Relaxed structures from a DFT study of these cases:
- MoCl5 adsorbed on a full inhibitor layer of acetylacetone (enol) (bound by Hacac → C5H7O2* + ½ H2; 3.4 per nm²) on bare TiN(100)
- the reaction MoCl5 → MoCl4* + Cl* at a full inhibitor layer of acetylacetone (enol) (bound by Hacac → C5H7O2* + ½ H2; 3.4 per nm²) on bare TiN(100)
- the reaction [C5H7O2]* + MoCl5 → Cl* + [C5H7O2]MoCl4* at a full inhibitor layer of acetylacetone (enol) (bound by Hacac → C5H7O2* + ½ H2; 3.4 per nm²) on bare TiN(100)
- MoCl5 adsorbed on a full inhibitor layer of acetylacetone (enol) (bound by Hacac → C5H7O2* + ½ H2; 3.4 per nm²), less one molecule per cell, on bare TiN(100)
- the reaction MoCl5 → MoCl4* + Cl* at a full inhibitor layer of acetylacetone (enol) (bound by Hacac → C5H7O2* + ½ H2; 3.4 per nm²), less one molecule per cell, on bare TiN(100)

They can include metastable forms and reference structures, such as a clean host or a free molecule. Learned potentials proposed many of the starting structures, and made any amorphous part.

A slab (C30Cl5H42MoN80O12Ti80, net moment 2.8 μB), relaxed in r2SCAN+rVV10 with the first 80 atoms held:
250
Lattice="13.3585 0 0 0 13.3585 0 0 0 30" pbc="T T F"
N 0 0 6
N 6.679 0 6
Ti 4.676 0.668 6
Ti 11.355 0.668 6
N 2.672 1.336 6
N 9.351 1.336 6
Ti 0.668 2.004 6
Ti 7.347 2.004 6
N 5.343 2.672 6
N 12.023 2.672 6
Ti 3.34 3.34 6
Ti 10.019 3.34 6
N 1.336 4.008 6
N 8.015 4.008 6
Ti 6.011 4.676 6
Ti 12.691 4.676 6
N 4.008 5.343 6
N 10.687 5.343 6
Ti 2.004 6.011 6
Ti 8.683 6.011 6
N 0 6.679 6
N 6.679 6.679 6
Ti 4.676 7.347 6
Ti 11.355 7.347 6
N 2.672 8.015 6
N 9.351 8.015 6
Ti 0.668 8.683 6
Ti 7.347 8.683 6
N 5.343 9.351 6
N 12.023 9.351 6
Ti 3.34 10.019 6
Ti 10.019 10.019 6
N 1.336 10.687 6
N 8.015 10.687 6
Ti 6.011 11.355 6
Ti 12.691 11.355 6
N 4.008 12.023 6
N 10.687 12.023 6
Ti 2.004 12.691 6
Ti 8.683 12.691 6
Ti 0 0 8.112
Ti 6.679 0 8.112
N 4.676 0.668 8.112
N 11.355 0.668 8.112
Ti 2.672 1.336 8.112
Ti 9.351 1.336 8.112
N 0.668 2.004 8.112
N 7.347 2.004 8.112
Ti 5.343 2.672 8.112
Ti 12.023 2.672 8.112
N 3.34 3.34 8.112
N 10.019 3.34 8.112
Ti 1.336 4.008 8.112
Ti 8.015 4.008 8.112
N 6.011 4.676 8.112
N 12.691 4.676 8.112
Ti 4.008 5.343 8.112
Ti 10.687 5.343 8.112
N 2.004 6.011 8.112
N 8.683 6.011 8.112
Ti 0 6.679 8.112
Ti 6.679 6.679 8.112
N 4.676 7.347 8.112
N 11.355 7.347 8.112
Ti 2.672 8.015 8.112
Ti 9.351 8.015 8.112
N 0.668 8.683 8.112
N 7.347 8.683 8.112
Ti 5.343 9.351 8.112
Ti 12.023 9.351 8.112
N 3.34 10.019 8.112
N 10.019 10.019 8.112
Ti 1.336 10.687 8.112
Ti 8.015 10.687 8.112
N 6.011 11.355 8.112
N 12.691 11.355 8.112
Ti 4.008 12.023 8.112
Ti 10.687 12.023 8.112
N 2.004 12.691 8.112
N 8.683 12.691 8.112
N 0.002 0.002 10.238
Ti 4.641 0.653 10.223
Ti 11.321 0.657 10.218
Ti 0.699 2.006 10.219
Ti 7.383 2.004 10.219
N 5.343 2.671 10.233
N 12.022 2.672 10.232
Ti 3.307 3.333 10.218
Ti 9.99 3.332 10.225
Ti 6.045 4.689 10.215
Ti 12.721 4.688 10.211
N 4.01 5.348 10.239
N 10.685 5.34 10.238
Ti 1.98 6.026 10.216
Ti 8.656 6.023 10.227
Ti 11.354 7.35 10.224
Ti 4.685 7.379 10.238
Ti 0.697 8.676 10.219
Ti 7.352 8.67 10.246
N 12.023 9.351 10.236
Ti 3.337 10.039 10.245
Ti 9.991 10.03 10.222
Ti 6.006 11.325 10.244
Ti 12.694 11.351 10.225
Ti 2.032 12.679 10.232
Ti 8.706 12.679 10.228
N 6.677 13.353 10.244
N 2.672 1.333 10.262
N 9.353 1.33 10.267
N 1.334 4.014 10.252
N 8.015 4.01 10.255
N 6.671 6.683 10.277
N 13.351 6.688 10.257
N 2.681 8.02 10.263
N 9.351 8.013 10.263
N 5.344 9.352 10.264
N 1.337 10.689 10.266
N 8.007 10.684 10.271
N 4.017 12.021 10.283
N 10.694 12.015 10.259
Ti 5.336 2.674 12.2
Ti 12.021 2.671 12.206
Ti 3.998 5.346 12.21
Ti 10.685 5.346 12.217
Ti 12.023 9.35 12.215
Ti 0.001 13.351 12.212
Ti 6.685 13.353 12.215
N 4.699 0.685 12.327
N 11.385 0.673 12.315
N 0.65 2.003 12.315
N 7.335 1.986 12.317
N 10.038 3.347 12.349
N 3.353 3.363 12.34
N 5.985 4.661 12.304
N 12.66 4.676 12.293
N 2.014 6.012 12.291
N 8.693 5.997 12.312
N 4.669 7.325 12.317
N 11.351 7.343 12.316
N 0.65 8.689 12.278
N 7.348 8.668 12.291
N 3.34 10.032 12.289
N 10.04 10.008 12.287
N 6.019 11.376 12.325
N 12.699 11.354 12.317
N 1.991 12.7 12.317
N 8.674 12.69 12.307
Ti 9.366 1.323 12.436
Ti 2.66 1.357 12.416
Ti 1.334 4.018 12.384
Ti 8.031 3.984 12.388
Ti 13.356 6.681 12.41
Ti 2.662 8.012 12.425
Ti 9.36 8.003 12.43
Ti 5.345 9.355 12.426
Ti 1.335 10.69 12.444
Ti 8.042 10.682 12.445
Ti 10.694 12.024 12.415
Ti 6.676 6.646 12.463
Ti 4.005 12.056 12.497
O 7.806 3.99 14.34
O 1.04 4.202 14.33
O 2.539 8.036 14.331
O 9.52 1.233 14.401
O 2.711 1.406 14.366
O 13.263 6.809 14.389
O 9.336 8.001 14.352
O 1.336 10.637 14.37
O 8.156 10.606 14.37
O 10.748 11.995 14.361
O 6.593 6.558 14.467
O 4.011 12.185 14.473
H 12.153 2.303 14.72
Cl 5.326 9.36 14.696
H 5.72 1.927 14.82
H 0.474 1.867 15.078
C 0.066 3.973 15.122
H 7.421 1.627 15.172
C 6.869 3.702 15.16
C 13.028 2.547 15.345
C 6.573 2.256 15.43
C 3.217 1.512 15.532
C 12.81 6.351 15.488
C 10.039 1.25 15.569
H 3.19 3.646 15.562
C 6.198 6.06 15.57
C 9.026 8.031 15.588
C 2.323 8.109 15.578
C 8.166 10.39 15.619
C 1.443 10.463 15.629
C 10.947 12.272 15.584
H 9.964 3.377 15.731
C 4.118 12.535 15.694
C 6.143 4.677 15.831
C 12.733 4.985 15.793
H 3.329 6.255 15.89
H 12.131 10.53 15.938
H 10.156 6.271 16.006
H 11.664 8.066 16.044
H 7.138 12.226 15.98
H 0.34 12.256 16.022
H 8.437 6.059 16.132
C 10.715 0.172 16.153
C 3.86 0.466 16.183
C 8.526 9.171 16.222
C 1.859 9.267 16.223
C 3.047 2.813 16.251
H 12.706 2.371 16.371
C 9.857 2.502 16.375
H 1.655 6.258 16.4
C 9.246 6.759 16.351
C 2.565 6.863 16.373
H 5.042 7.672 16.381
H 6.263 2.097 16.463
C 12.367 7.363 16.497
H 5.43 11.033 16.477
C 11.387 11.136 16.456
C 1.107 11.642 16.492
C 7.826 11.557 16.498
H 2.029 2.891 16.643
H 10.527 10.485 16.635
H 1.982 12.285 16.604
H 5.569 4.366 16.694
H 12.154 4.7 16.663
C 5.814 6.974 16.692
H 3.756 10.708 16.717
C 4.491 11.513 16.725
H 8.734 12.13 16.705
H 8.843 2.536 16.784
H 13.241 7.949 16.789
H 6.676 7.594 16.942
H 3.72 2.893 17.102
H 11.036 0.306 17.179
H 4.11 0.64 17.221
H 10.549 2.557 17.213
H 8.411 9.119 17.297
H 1.821 9.23 17.304
H 9.293 6.913 17.429
H 11.936 6.903 17.383
H 2.843 7.073 17.404
H 11.774 11.476 17.414
H 7.406 11.247 17.454
H 0.792 11.349 17.492
H 5.5 6.411 17.568
H 4.537 11.958 17.718
Cl 0.343 1.074 18.537
Cl 1.504 4.689 18.913
Cl 11.52 4.173 19.23
Mo 0.126 3.038 19.75
Cl 0.577 2.071 21.777

A slab (C30H42N80O12Ti80), relaxed in r2SCAN+rVV10 with the first 80 atoms held:
244
Lattice="13.3585 0 0 0 13.3585 0 0 0 25" pbc="T T F"
N 0 0 6
N 6.679 0 6
Ti 4.676 0.668 6
Ti 11.355 0.668 6
N 2.672 1.336 6
N 9.351 1.336 6
Ti 0.668 2.004 6
Ti 7.347 2.004 6
N 5.343 2.672 6
N 12.023 2.672 6
Ti 3.34 3.34 6
Ti 10.019 3.34 6
N 1.336 4.008 6
N 8.015 4.008 6
Ti 6.011 4.676 6
Ti 12.691 4.676 6
N 4.008 5.343 6
N 10.687 5.343 6
Ti 2.004 6.011 6
Ti 8.683 6.011 6
N 0 6.679 6
N 6.679 6.679 6
Ti 4.676 7.347 6
Ti 11.355 7.347 6
N 2.672 8.015 6
N 9.351 8.015 6
Ti 0.668 8.683 6
Ti 7.347 8.683 6
N 5.343 9.351 6
N 12.023 9.351 6
Ti 3.34 10.019 6
Ti 10.019 10.019 6
N 1.336 10.687 6
N 8.015 10.687 6
Ti 6.011 11.355 6
Ti 12.691 11.355 6
N 4.008 12.023 6
N 10.687 12.023 6
Ti 2.004 12.691 6
Ti 8.683 12.691 6
Ti 0 0 8.112
Ti 6.679 0 8.112
N 4.676 0.668 8.112
N 11.355 0.668 8.112
Ti 2.672 1.336 8.112
Ti 9.351 1.336 8.112
N 0.668 2.004 8.112
N 7.347 2.004 8.112
Ti 5.343 2.672 8.112
Ti 12.023 2.672 8.112
N 3.34 3.34 8.112
N 10.019 3.34 8.112
Ti 1.336 4.008 8.112
Ti 8.015 4.008 8.112
N 6.011 4.676 8.112
N 12.691 4.676 8.112
Ti 4.008 5.343 8.112
Ti 10.687 5.343 8.112
N 2.004 6.011 8.112
N 8.683 6.011 8.112
Ti 0 6.679 8.112
Ti 6.679 6.679 8.112
N 4.676 7.347 8.112
N 11.355 7.347 8.112
Ti 2.672 8.015 8.112
Ti 9.351 8.015 8.112
N 0.668 8.683 8.112
N 7.347 8.683 8.112
Ti 5.343 9.351 8.112
Ti 12.023 9.351 8.112
N 3.34 10.019 8.112
N 10.019 10.019 8.112
Ti 1.336 10.687 8.112
Ti 8.015 10.687 8.112
N 6.011 11.355 8.112
N 12.691 11.355 8.112
Ti 4.008 12.023 8.112
Ti 10.687 12.023 8.112
N 2.004 12.691 8.112
N 8.683 12.691 8.112
N -0.001 0.002 10.241
N 6.678 0.001 10.241
Ti 4.64 0.658 10.221
Ti 11.32 0.658 10.221
Ti 0.7 2.005 10.229
Ti 7.38 2.004 10.229
N 5.343 2.672 10.236
N 12.022 2.672 10.236
Ti 3.308 3.336 10.231
Ti 9.988 3.334 10.232
Ti 6.045 4.685 10.215
Ti 12.724 4.686 10.216
N 4.009 5.341 10.24
N 10.687 5.341 10.24
Ti 1.981 6.022 10.224
Ti 8.66 6.022 10.224
Ti 4.673 7.353 10.231
Ti 11.351 7.352 10.23
Ti 0.696 8.669 10.223
Ti 7.374 8.669 10.223
N 5.344 9.351 10.241
N 12.023 9.351 10.24
Ti 3.314 10.036 10.224
Ti 9.992 10.036 10.224
Ti 6.017 11.349 10.232
Ti 12.697 11.349 10.232
Ti 2.027 12.683 10.228
Ti 8.706 12.683 10.229
N 2.672 1.334 10.269
N 9.352 1.333 10.269
N 1.335 4.011 10.26
N 8.015 4.01 10.259
N 6.672 6.685 10.258
N 13.351 6.686 10.258
N 2.679 8.016 10.261
N 9.357 8.016 10.26
N 1.331 10.687 10.263
N 8.01 10.687 10.264
N 4.015 12.018 10.26
N 10.695 12.017 10.26
Ti 5.338 2.673 12.207
Ti 12.017 2.673 12.207
Ti 4.005 5.351 12.218
Ti 10.684 5.351 12.219
Ti 5.345 9.351 12.221
Ti 12.024 9.35 12.22
Ti 0.001 13.349 12.217
Ti 6.679 13.349 12.217
N 4.7 0.675 12.325
N 11.38 0.674 12.325
N 0.653 1.998 12.342
N 7.332 1.997 12.341
N 5.985 4.672 12.305
N 12.664 4.672 12.306
N 2.018 6.008 12.303
N 8.697 6.007 12.302
N 4.672 7.345 12.325
N 11.352 7.345 12.324
N 0.656 8.687 12.293
N 7.335 8.686 12.292
N 3.354 10.012 12.297
N 10.033 10.01 12.298
N 6.015 11.354 12.327
N 12.695 11.354 12.325
N 1.99 12.695 12.308
N 8.669 12.694 12.309
Ti 2.674 1.333 12.427
Ti 9.353 1.331 12.429
N 3.357 3.353 12.361
N 10.036 3.352 12.362
Ti 1.342 4.004 12.392
Ti 8.022 4.002 12.389
Ti 0.007 6.674 12.397
Ti 6.686 6.672 12.396
Ti 2.679 8.019 12.421
Ti 9.359 8.018 12.419
Ti 1.338 10.68 12.428
Ti 8.017 10.68 12.431
Ti 4.003 12.027 12.407
Ti 10.683 12.025 12.407
O 9.486 1.249 14.42
O 2.806 1.252 14.419
O 1.068 4.183 14.374
O 7.748 4.179 14.372
O 6.58 6.774 14.393
O 13.261 6.777 14.395
O 2.621 8.04 14.369
O 9.305 8.032 14.364
O 1.345 10.645 14.378
O 8.026 10.636 14.385
O 4.048 12.003 14.367
O 10.726 12.001 14.368
H 5.606 2.19 14.858
H 12.282 2.204 14.864
H 0.616 1.865 15.21
H 7.299 1.86 15.209
C 6.796 3.944 15.183
C 0.12 3.952 15.19
C 6.464 2.507 15.468
C 13.142 2.515 15.474
C 6.095 6.321 15.475
C 12.781 6.329 15.48
C 3.349 1.268 15.57
C 10.029 1.265 15.571
C 2.295 8.09 15.595
C 8.978 8.073 15.59
C 8.122 10.441 15.635
C 1.437 10.458 15.63
C 4.266 12.288 15.581
C 10.945 12.284 15.581
H 3.35 3.398 15.723
H 10.016 3.395 15.718
C 6.059 4.956 15.814
C 12.748 4.966 15.826
H 4.877 8.009 15.942
H 11.563 8.022 15.936
H 5.491 10.574 15.937
H 12.172 10.571 15.933
H 3.259 6.216 15.956
H 10 6.238 15.984
H 0.411 12.294 16.038
H 7.119 12.29 16.047
C 4.039 0.194 16.149
C 10.718 0.19 16.15
H 8.276 6.163 16.23
C 1.805 9.243 16.229
C 8.492 9.223 16.229
H 1.556 6.229 16.349
C 3.178 2.534 16.369
C 9.859 2.532 16.368
C 2.47 6.827 16.392
C 9.151 6.8 16.371
C 5.593 7.351 16.44
C 12.275 7.364 16.439
C 4.717 11.149 16.448
C 11.399 11.145 16.447
H 6.154 2.356 16.503
H 12.834 2.36 16.508
C 1.153 11.647 16.508
C 7.84 11.624 16.522
H 3.87 10.472 16.591
H 10.554 10.466 16.592
H 2.063 12.239 16.622
H 2.147 2.613 16.723
H 8.832 2.603 16.737
H 5.448 4.673 16.663
H 12.14 4.685 16.677
H 6.441 7.978 16.726
H 13.122 7.992 16.728
H 8.758 12.2 16.664
H 4.357 0.324 17.176
H 11.037 0.321 17.177
H 3.84 2.567 17.232
H 10.533 2.573 17.223
H 5.147 6.914 17.33
H 11.823 6.933 17.33
H 1.72 9.197 17.309
H 8.409 9.174 17.309
H 2.689 7.034 17.441
H 9.274 6.984 17.439
H 5.074 11.477 17.422
H 11.76 11.474 17.419
H 7.479 11.319 17.504
H 0.816 11.35 17.501

A slab (C30Cl5H42MoN80O12Ti80, net moment 1 μB), relaxed in r2SCAN+rVV10 with the first 80 atoms held:
250
Lattice="13.3585 0 0 0 13.3585 0 0 0 30" pbc="T T F"
N 0 0 6
N 6.679 0 6
Ti 4.676 0.668 6
Ti 11.355 0.668 6
N 2.672 1.336 6
N 9.351 1.336 6
Ti 0.668 2.004 6
Ti 7.347 2.004 6
N 5.343 2.672 6
N 12.023 2.672 6
Ti 3.34 3.34 6
Ti 10.019 3.34 6
N 1.336 4.008 6
N 8.015 4.008 6
Ti 6.011 4.676 6
Ti 12.691 4.676 6
N 4.008 5.343 6
N 10.687 5.343 6
Ti 2.004 6.011 6
Ti 8.683 6.011 6
N 0 6.679 6
N 6.679 6.679 6
Ti 4.676 7.347 6
Ti 11.355 7.347 6
N 2.672 8.015 6
N 9.351 8.015 6
Ti 0.668 8.683 6
Ti 7.347 8.683 6
N 5.343 9.351 6
N 12.023 9.351 6
Ti 3.34 10.019 6
Ti 10.019 10.019 6
N 1.336 10.687 6
N 8.015 10.687 6
Ti 6.011 11.355 6
Ti 12.691 11.355 6
N 4.008 12.023 6
N 10.687 12.023 6
Ti 2.004 12.691 6
Ti 8.683 12.691 6
Ti 0 0 8.112
Ti 6.679 0 8.112
N 4.676 0.668 8.112
N 11.355 0.668 8.112
Ti 2.672 1.336 8.112
Ti 9.351 1.336 8.112
N 0.668 2.004 8.112
N 7.347 2.004 8.112
Ti 5.343 2.672 8.112
Ti 12.023 2.672 8.112
N 3.34 3.34 8.112
N 10.019 3.34 8.112
Ti 1.336 4.008 8.112
Ti 8.015 4.008 8.112
N 6.011 4.676 8.112
N 12.691 4.676 8.112
Ti 4.008 5.343 8.112
Ti 10.687 5.343 8.112
N 2.004 6.011 8.112
N 8.683 6.011 8.112
Ti 0 6.679 8.112
Ti 6.679 6.679 8.112
N 4.676 7.347 8.112
N 11.355 7.347 8.112
Ti 2.672 8.015 8.112
Ti 9.351 8.015 8.112
N 0.668 8.683 8.112
N 7.347 8.683 8.112
Ti 5.343 9.351 8.112
Ti 12.023 9.351 8.112
N 3.34 10.019 8.112
N 10.019 10.019 8.112
Ti 1.336 10.687 8.112
Ti 8.015 10.687 8.112
N 6.011 11.355 8.112
N 12.691 11.355 8.112
Ti 4.008 12.023 8.112
Ti 10.687 12.023 8.112
N 2.004 12.691 8.112
N 8.683 12.691 8.112
N 6.68 0.006 10.235
N 13.354 0 10.239
Ti 4.639 0.657 10.208
Ti 11.32 0.672 10.226
Ti 0.687 1.991 10.23
Ti 7.386 2.013 10.224
N 5.354 2.672 10.234
N 12.024 2.673 10.247
Ti 3.34 3.341 10.208
N 1.337 4.011 10.235
Ti 6.025 4.704 10.229
Ti 12.69 4.689 10.216
Ti 2.012 6.038 10.209
Ti 4.66 7.334 10.238
Ti 11.339 7.345 10.245
Ti 0.693 8.668 10.221
Ti 7.371 8.658 10.227
N 5.342 9.346 10.24
N 12.021 9.347 10.243
Ti 3.312 10.026 10.223
Ti 9.992 10.026 10.228
Ti 6.014 11.351 10.217
Ti 12.69 11.351 10.227
Ti 2.027 12.683 10.215
Ti 8.711 12.685 10.217
N 2.67 1.333 10.259
N 9.353 1.339 10.273
Ti 10.007 3.345 10.259
N 8.017 4.015 10.271
N 4.009 5.34 10.258
N 10.686 5.343 10.266
Ti 8.678 6.017 10.25
N -0.001 6.681 10.252
N 6.673 6.683 10.278
N 2.679 8.022 10.275
N 9.352 8.014 10.279
N 1.327 10.687 10.257
N 8.008 10.686 10.255
N 4.012 12.015 10.254
N 10.694 12.017 10.261
Ti 0.001 0.01 12.218
Ti 6.675 -0.001 12.205
Ti 5.335 2.673 12.205
Ti 1.349 3.983 12.225
Ti 12.014 9.327 12.23
Ti 5.346 9.352 12.216
N 4.702 0.675 12.31
N 11.38 0.67 12.331
N 0.674 2.004 12.349
N 7.336 1.993 12.329
Ti 12.019 2.68 12.265
N 3.34 3.304 12.256
N 5.988 4.665 12.295
N 12.706 4.662 12.299
Ti 10.724 5.382 12.309
N 2.005 6.018 12.265
N 8.7 6.019 12.326
N 4.66 7.353 12.344
N 11.358 7.359 12.33
N 0.658 8.689 12.292
N 7.316 8.693 12.298
N 3.348 10.017 12.294
N 10.022 10.009 12.3
N 6.004 11.36 12.297
N 12.689 11.356 12.302
N 1.996 12.702 12.277
N 8.673 12.698 12.281
N 10.032 3.349 12.371
Ti 8.037 3.991 12.422
Ti 3.99 5.347 12.405
Ti 0.074 6.653 12.422
Ti 1.329 10.707 12.41
Ti 8.009 10.715 12.405
Ti 4.014 12.022 12.406
Ti 10.697 12.013 12.425
Ti 2.679 1.326 12.455
Ti 9.353 1.31 12.455
Ti 6.667 6.661 12.462
Ti 9.295 8.043 12.482
Ti 2.672 8.052 12.517
H 12.945 2.822 14.347
O 0.149 6.503 14.323
O 1.289 10.818 14.322
O 7.932 10.84 14.322
O 4.059 12 14.334
O 2.787 1.237 14.399
O 9.412 1.162 14.419
O 7.794 4.107 14.367
O 6.648 6.664 14.403
O 9.055 8.191 14.426
O 10.742 11.924 14.354
O 2.527 8.207 14.451
H 11.149 2.916 14.615
H 12.599 8.712 14.621
Cl 3.642 4.991 14.664
H 5.423 2.499 14.937
C 12.329 6.624 14.906
H 7.053 1.791 15.126
C 12.133 2.957 15.087
H 10.933 8.267 15.103
C 11.978 8.034 15.223
C 6.926 3.935 15.289
C 11.632 5.511 15.305
C 6.374 2.557 15.494
C 9.81 1.088 15.631
C 3.144 1.16 15.624
C 6.266 6.287 15.564
C 1.243 10.669 15.585
C 7.896 10.701 15.584
C 4.188 12.233 15.577
C 10.863 12.169 15.599
C 12.347 4.293 15.739
H 10.634 5.634 15.697
C 2.089 8.299 15.657
C 8.71 8.326 15.651
H 12.229 2.114 15.771
H 4.784 7.769 15.779
H 5.356 10.477 15.933
H 0.131 12.478 15.888
H 6.773 12.498 15.882
H 2.559 3.172 16.049
C 6.406 4.984 16.042
H 12.114 10.49 16.017
H 9.246 3.111 16.051
O 0.31 4.489 16.13
H 8.842 6.233 16.064
C 10.546 0.033 16.185
C 3.889 0.102 16.175
H 1.527 6.345 16.185
C 1.531 9.462 16.216
C 8.197 9.499 16.222
H 12.26 8.212 16.268
C 5.577 7.325 16.384
C 4.577 11.062 16.425
C 0.895 11.882 16.391
C 7.543 11.912 16.389
C 2.628 2.207 16.546
H 6.101 2.377 16.534
H 3.183 6.672 16.508
H 10.454 10.329 16.548
H 3.705 10.408 16.52
C 11.287 11.032 16.471
H 1.784 12.509 16.474
H 8.428 12.544 16.473
C 9.409 2.171 16.572
C 2.199 7.121 16.553
C 8.964 7.182 16.58
H 6.282 8.125 16.613
H 1.61 1.937 16.856
H 5.847 4.735 16.934
H 9.988 7.228 16.967
H 8.477 1.894 17.076
H 10.767 0.134 17.24
H 4.07 0.17 17.24
H 10.156 2.309 17.349
H 5.17 6.925 17.309
H 1.328 9.414 17.278
H 8.064 9.476 17.296
H 8.307 7.205 17.448
H 4.895 11.354 17.423
H 0.569 11.629 17.398
H 7.216 11.656 17.395
H 3.219 2.293 17.456
H 11.556 11.361 17.472
H 1.931 7.359 17.578
Mo 12.768 4.54 17.797
Cl 12.611 2.292 18.431
Cl 10.442 4.651 18.38
Cl 12.682 6.797 18.441
Cl 1.603 4.517 18.709
